Relaxed surfaces of W8V2Mo2O35 (P-1)

Miller indices refer to the conventional cell with roughly a = 3.8 Å, b = 3.9 Å, c = 42.5 Å, alpha = 92.3°, beta = 92.5°, gamma = 89.7°. A slab's termination, or an adsorbate's site, needn't be the most stable one. Unless it was free, the lattice is the bulk crystal's, which may come from another functional.

A (001) slab (2 Mo, 35 O, 2 V and 8 W atoms), relaxed in r2SCAN+rVV10:
47
Lattice="3.7929 0 0 0.0299 3.9131 0 0 0 56.2982" pbc="T T F"
O 3.795 2.091 7.365
Mo 3.795 1.862 9.02
O 3.781 0.136 9.175
O 1.893 2.149 9.521
O 3.768 2.232 11.213
O 1.901 0.214 11.491
V 2.051 2.535 11.545
O 1.892 2.2 13.265
O 1.779 0.188 15.138
W 1.686 1.94 15.125
O 3.706 2.153 15.115
O 1.886 2.206 16.985
O 1.958 0.31 18.847
O 0.062 2.258 18.845
W 2.081 2.472 18.846
O 1.885 2.207 20.706
O 1.784 0.191 22.567
W 1.69 1.942 22.567
O 3.709 2.155 22.567
O 1.885 2.209 24.428
O 1.956 0.313 26.288
O 0.061 2.262 26.288
W 2.08 2.475 26.288
O 1.885 2.21 28.149
O 1.783 0.194 30.01
W 1.689 1.945 30.01
O 3.708 2.158 30.01
O 1.884 2.212 31.871
O 1.955 0.316 33.731
O 0.06 2.265 33.731
W 2.079 2.478 33.731
O 1.884 2.213 35.592
O 1.782 0.197 37.451
W 1.688 1.949 37.453
O 3.707 2.162 37.453
O 1.883 2.214 39.313
O 1.96 0.319 41.16
O 0.063 2.267 41.183
W 2.083 2.48 41.173
O 1.877 2.22 43.033
O 1.838 0.293 44.808
V 1.718 1.885 44.754
O 3.794 2.188 45.085
O 1.876 2.271 46.778
O 3.752 0.371 47.123
Mo 3.767 2.558 47.278
O 3.767 2.329 48.933

A (001) slab (4 Mo, 70 O, 4 V and 16 W atoms), relaxed in r2SCAN+rVV10 with the first 48 atoms held:
94
Lattice="3.7929 0 0 0.0299 3.9131 0 0 0 98.4511" pbc="T T F"
O 1.885 2.21 28.149
O 1.782 0.193 30.01
W 1.69 1.944 30.01
O 3.708 2.157 30.01
O 1.885 2.21 31.87
O 1.958 0.314 33.731
O 0.061 2.263 33.731
W 2.08 2.476 33.731
O 1.885 2.21 35.592
O 1.782 0.194 37.451
W 1.69 1.945 37.452
O 3.708 2.158 37.453
O 1.885 2.21 39.313
O 1.963 0.313 41.161
O 0.065 2.262 41.184
W 2.084 2.474 41.173
O 1.88 2.213 43.034
O 1.839 0.284 44.805
V 1.722 1.876 44.754
O 3.794 2.181 45.085
O 1.878 2.264 46.77
O 3.753 0.364 47.113
Mo 3.769 2.556 47.268
O 3.767 2.326 48.928
O 1.856 0.391 49.523
Mo 1.855 0.161 51.183
O 1.871 2.353 51.338
O 3.746 0.453 51.681
O 1.83 0.536 53.367
O 3.785 2.433 53.646
V 0.109 0.841 53.697
O 3.744 0.504 55.417
W 3.54 0.243 57.278
O 1.766 0.455 57.268
O 3.661 2.404 57.29
O 3.739 0.508 59.138
O 1.916 0.559 60.998
W 0.141 0.772 60.999
O 0.05 2.523 61
O 3.739 0.507 62.859
W 3.544 0.241 64.72
O 1.77 0.454 64.72
O 3.666 2.403 64.72
O 3.739 0.507 66.581
O 1.916 0.56 68.441
W 0.141 0.773 68.441
O 0.049 2.524 68.441
O 3.739 0.507 70.302
O 3.795 2.091 7.365
Mo 3.795 1.862 9.02
O 3.781 0.136 9.175
O 1.893 2.149 9.521
O 3.768 2.232 11.213
O 1.901 0.214 11.491
V 2.051 2.535 11.545
O 1.892 2.2 13.265
O 1.779 0.188 15.138
W 1.686 1.94 15.125
O 3.706 2.153 15.115
O 1.886 2.206 16.985
O 1.958 0.31 18.847
O 0.062 2.258 18.845
W 2.081 2.472 18.846
O 1.885 2.207 20.706
O 1.784 0.191 22.567
W 1.69 1.942 22.567
O 3.709 2.155 22.567
O 1.885 2.209 24.428
O 1.956 0.313 26.288
O 0.061 2.262 26.288
W 2.08 2.475 26.288
W 3.544 0.242 72.163
O 1.77 0.455 72.163
O 3.668 2.404 72.163
O 3.739 0.509 74.023
O 1.915 0.562 75.884
W 0.141 0.775 75.884
O 0.047 2.526 75.884
O 3.738 0.51 77.745
W 3.543 0.246 79.606
O 1.769 0.459 79.606
O 3.666 2.408 79.604
O 3.738 0.511 81.466
O 1.918 0.564 83.336
W 0.145 0.777 83.326
O 0.052 2.529 83.313
O 3.732 0.517 85.186
V 3.573 0.182 86.907
O 3.723 2.503 86.961
O 1.856 0.485 87.238
O 3.731 0.568 88.931
O 1.843 2.581 89.276
Mo 1.829 0.855 89.431
O 1.829 0.626 91.086
